Relaxed structures: Pm-3m NiAl(110) on P42/mnm SnO2(100)

4 cells of NiAl(110) on 3 of SnO2(100), with [001] along [01-1]; the film is strained by +1.8% and −2.9% in the plane and +0.2% along its normal. The learned potential PET-MAD placed the film on the substrate, for up to three pairs of terminations. DFT then relaxed up to 6 Å on each side of the interface, with the rest of the substrate held and the rest of the film rigid, and the same atoms of each slab alone.

The strained slab of Pm-3m NiAl(110) alone (24 Al and 24 Ni atoms), relaxed in r2SCAN+rVV10:
48
Lattice="3.2048 4.7519 0 -6.4097 4.7519 0 0 0 24" pbc="T T F"
Al -1.646 1.279 6.816
Al -4.85 3.655 6.816
Al -0.043 3.655 6.816
Al -3.248 6.031 6.816
Ni 0.758 1.279 7.039
Ni -2.447 3.655 7.039
Ni 2.36 3.655 7.039
Ni -0.844 6.031 7.039
Al -0.043 0.091 8.939
Al -3.248 2.467 8.939
Al 1.559 2.467 8.939
Al -1.646 4.843 8.939
Ni -0.844 2.467 8.959
Ni -4.049 4.843 8.959
Ni 0.758 4.843 8.959
Ni -2.447 7.219 8.959
Al -1.645 1.279 10.974
Ni 0.758 1.279 10.952
Al -4.85 3.655 10.974
Ni -2.446 3.655 10.952
Al -0.043 3.655 10.974
Ni 2.361 3.655 10.952
Al -3.248 6.031 10.974
Ni -0.844 6.031 10.952
Al -0.043 0.091 13.003
Al -3.248 2.467 13.003
Ni -0.844 2.467 13.011
Al 1.56 2.467 13.003
Ni -4.049 4.843 13.011
Al -1.645 4.843 13.003
Ni 0.759 4.843 13.011
Ni -2.446 7.219 13.011
Al -1.646 1.28 15.034
Ni 0.757 1.28 14.981
Al -4.851 3.656 15.034
Ni -2.448 3.656 14.981
Al -0.044 3.656 15.034
Ni 2.36 3.656 14.981
Al -3.249 6.032 15.034
Ni -0.845 6.032 14.981
Ni -0.845 2.468 16.955
Ni -4.049 4.844 16.955
Ni 0.758 4.844 16.955
Ni -2.447 7.22 16.955
Al -0.044 0.094 17.107
Al -3.248 2.47 17.107
Al 1.559 2.47 17.107
Al -1.646 4.846 17.107
